Relaxed crystal structures

Cs2Hf2CP2 (I4/mmm), relaxed in r2SCAN+rVV10:
{"group": "I4/mmm", "cell": {"a": 4.411, "c": 18.424}, "sites": [["Cs", "4e", 0, 0, 0.1806], ["Hf", "4c", 0, 0.5, 0], ["P", "4e", 0, 0, 0.4084], ["C", "2a", 0, 0, 0]]}

CsB3H (I4/mmm), relaxed in r2SCAN+rVV10:
{"group": "I4/mmm", "cell": {"a": 4.307, "c": 15.901}, "sites": [["Cs", "4e", 0, 0, 0.3492], ["B", "8i", 0.2985, 0, 0], ["B", "4e", 0, 0, 0.073], ["H", "4e", 0, 0, 0.1503]]}

CsB3H (I4/mmm), relaxed in PBEsol:
{"group": "I4/mmm", "cell": {"a": 4.301, "c": 16.089}, "sites": [["Cs", "4e", 0, 0, 0.3543], ["B", "8i", 0.2984, 0, 0], ["B", "4e", 0, 0, 0.0724], ["H", "4e", 0, 0, 0.1494]]}

Cs3B11CH2 (I4mm), relaxed in r2SCAN+rVV10:
{"group": "I4mm", "cell": {"a": 4.323, "c": 23.985}, "sites": [["Cs", "2a", 0, 0, 0.502], ["Cs", "2a", 0, 0, 0.6834], ["Cs", "2a", 0, 0, 0.313], ["B", "2a", 0, 0, 0.0346], ["B", "8d", 0.2959, 0, 0.0863], ["B", "2a", 0, 0, 0.1346], ["H", "2a", 0, 0, 0.186], ["C", "2a", 0, 0, 0.9637], ["B", "8d", 0.2932, 0, 0.9158], ["B", "2a", 0, 0, 0.8666], ["H", "2a", 0, 0, 0.8156]]}

CsB4H (I4/mmm), relaxed in r2SCAN+rVV10:
{"group": "I4/mmm", "cell": {"a": 4.323, "c": 25.685}, "sites": [["Cs", "2b", 0, 0, 0.5], ["Cs", "4e", 0, 0, 0.3108], ["H", "2a", 0, 0, 0], ["B", "4e", 0, 0, 0.0532], ["B", "16n", 0, 0.3005, 0.0962], ["B", "4e", 0, 0, 0.1407], ["H", "4e", 0, 0, 0.1885]]}

Cs3SiB11H2 (I4mm), relaxed in r2SCAN+rVV10:
{"group": "I4mm", "cell": {"a": 4.373, "c": 25.323}, "sites": [["Cs", "2a", 0, 0, 0.503], ["Cs", "2a", 0, 0, 0.6844], ["Cs", "2a", 0, 0, 0.3088], ["B", "2a", 0, 0, 0.0449], ["B", "8d", 0.2967, 0, 0.0918], ["B", "2a", 0, 0, 0.1375], ["H", "2a", 0, 0, 0.1863], ["Si", "2a", 0, 0, 0.9635], ["B", "8d", 0.3024, 0, 0.9025], ["B", "2a", 0, 0, 0.859], ["H", "2a", 0, 0, 0.8106]]}

Cs3SiB11H2 (Cmcm), relaxed in r2SCAN+rVV10:
{"group": "Cmcm", "cell": {"a": 6.189, "b": 25.307, "c": 6.19}, "sites": [["Cs", "4c", 0, 0.75, 0.25], ["Cs", "4c", 0, 0.9377, 0.25], ["Cs", "4c", 0, 0.5623, 0.25], ["B", "4c", 0, 0.2974, 0.25], ["B", "16h", 0.147, 0.3448, 0.397], ["B", "4c", 0, 0.3908, 0.25], ["H", "4c", 0, 0.4395, 0.25], ["Si", "4c", 0, 0.2159, 0.25], ["B", "16h", 0.1528, 0.1556, 0.4028], ["B", "4c", 0, 0.1124, 0.25], ["H", "4c", 0, 0.0638, 0.25]]}

CsSiB2 (I4/mmm), relaxed in r2SCAN+rVV10:
{"group": "I4/mmm", "cell": {"a": 4.484, "c": 16.733}, "sites": [["Cs", "4e", 0, 0, 0.3403], ["B", "8i", 0.3042, 0, 0], ["Si", "4e", 0, 0, 0.0918]]}

Cs3SiB11H2 (C2/m), relaxed in r2SCAN+rVV10:
{"group": "C2/m", "cell": {"a": 25.043, "b": 4.376, "c": 9.041, "beta": 99.55}, "sites": [["Cs", "2b", 0, 0.5, 0], ["Cs", "2d", 0, 0.5, 0.5], ["Cs", "4i", 0.6877, 0, 0.1021], ["Cs", "4i", 0.686, 0, 0.5799], ["Si", "4i", 0.0888, 0, 0.9462], ["B", "4i", 0.0886, 0, 0.6401], ["B", "8j", 0.0899, 0.3012, 0.7734], ["B", "4i", 0.036, 0, 0.7508], ["B", "4i", 0.1391, 0, 0.7977], ["H", "4i", 0.1886, 0, 0.8145], ["B", "4i", 0.0882, 0, 0.1683], ["B", "4i", 0.0886, 0, 0.4434], ["B", "8j", 0.0884, 0.2962, 0.3024], ["B", "4i", 0.0371, 0, 0.2806], ["B", "4i", 0.1364, 0, 0.3254], ["H", "4i", 0.1862, 0, 0.3435]]}

Cs3SiB11H2 (C2/m), relaxed in r2SCAN+rVV10:
{"group": "C2/m", "cell": {"a": 25.668, "b": 4.377, "c": 8.751, "beta": 99.77}, "sites": [["Cs", "2b", 0, 0.5, 0], ["Cs", "2d", 0, 0.5, 0.5], ["Cs", "4i", 0.6879, 0, 0.0966], ["Cs", "4i", 0.6877, 0, 0.5903], ["B", "4i", 0.047, 0, 0.2734], ["B", "4i", 0.0945, 0, 0.4439], ["B", "4i", 0.0945, 0, 0.15], ["B", "8j", 0.094, 0.2969, 0.2967], ["B", "4i", 0.1401, 0, 0.3197], ["H", "4i", 0.1889, 0, 0.3439], ["Si", "4i", 0.9655, 0, 0.2328], ["B", "4i", 0.9052, 0, 0.3556], ["B", "4i", 0.9052, 0, 0.0501], ["B", "8j", 0.9047, 0.3023, 0.2026], ["B", "4i", 0.8615, 0, 0.1811], ["H", "4i", 0.813, 0, 0.1569]]}
